Relaxed crystal structures

WSb2O6 (P21/c), relaxed in r2SCAN+rVV10:
{"group": "P2_1/c", "cell": {"a": 9.294, "b": 4.87, "c": 5.496, "beta": 96.43}, "sites": [["W", "2a", 0, 0, 0], ["Sb", "4e", 0.3327, 0.9581, 0.6381], ["O", "4e", 0.4357, 0.819, 0.3589], ["O", "4e", 0.1872, 0.848, 0.0153], ["O", "4e", 0.0585, 0.222, 0.2847]]}

BiSbO3 (F-43m), relaxed in r2SCAN+rVV10:
{"group": "F-43m", "cell": {"a": 11.135}, "sites": [["Sb", "16e", 0.1165, 0.1165, 0.1165], ["Bi", "16e", 0.6289, 0.6289, 0.6289], ["O", "24f", 0.1877, 0, 0], ["O", "24g", 0.5518, 0.25, 0.25]]}

MoSb2O6 (Pc), relaxed in r2SCAN+rVV10:
{"group": "Pc", "cell": {"a": 9.151, "b": 4.92, "c": 5.609, "beta": 97.16}, "sites": [["Mo", "2a", 0, 0.7444, 0.055], ["Sb", "2a", 0.3263, 0.6984, 0.6396], ["Sb", "2a", 0.6632, 0.7918, 0.3673], ["O", "2a", 0.4362, 0.5713, 0.3616], ["O", "2a", 0.5637, 0.9397, 0.6378], ["O", "2a", 0.1878, 0.6058, -0.0034], ["O", "2a", 0.8169, 0.8995, 0.9792], ["O", "2a", 0.0644, 0.9491, 0.3032], ["O", "2a", 0.9411, 0.5463, 0.6986]]}

GaSbO3 (R3m), relaxed in r2SCAN+rVV10:
{"group": "R3m", "cell": {"a": 5.547, "c": 7.001}, "sites": [["Ga", "3a", 0, 0, 0], ["Sb", "3a", 0, 0, 0.4153], ["O", "9b", 0.1782, 0.8218, 0.8849]]}

BiSb3O6 (P-1), relaxed in r2SCAN+rVV10:
{"group": "P-1", "cell": {"a": 4.902, "b": 12.419, "c": 5.432, "alpha": 90.58, "beta": 90.55, "gamma": 90}, "sites": [["Bi", "2i", 0.021, 0.1306, 0.1852], ["Sb", "2i", 0.4657, 0.3764, 0.1729], ["Sb", "2i", 0.9537, 0.6304, 0.3225], ["Sb", "2i", 0.5384, 0.8764, 0.3211], ["O", "2i", 0.2334, 0.2604, 0.0042], ["O", "2i", 0.7572, 0.756, 0.4864], ["O", "2i", 0.1449, 0.0578, 0.8378], ["O", "2i", 0.3549, 0.4458, 0.8506], ["O", "2i", 0.8378, 0.5589, 0.641], ["O", "2i", 0.6251, 0.9416, 0.6556]]}
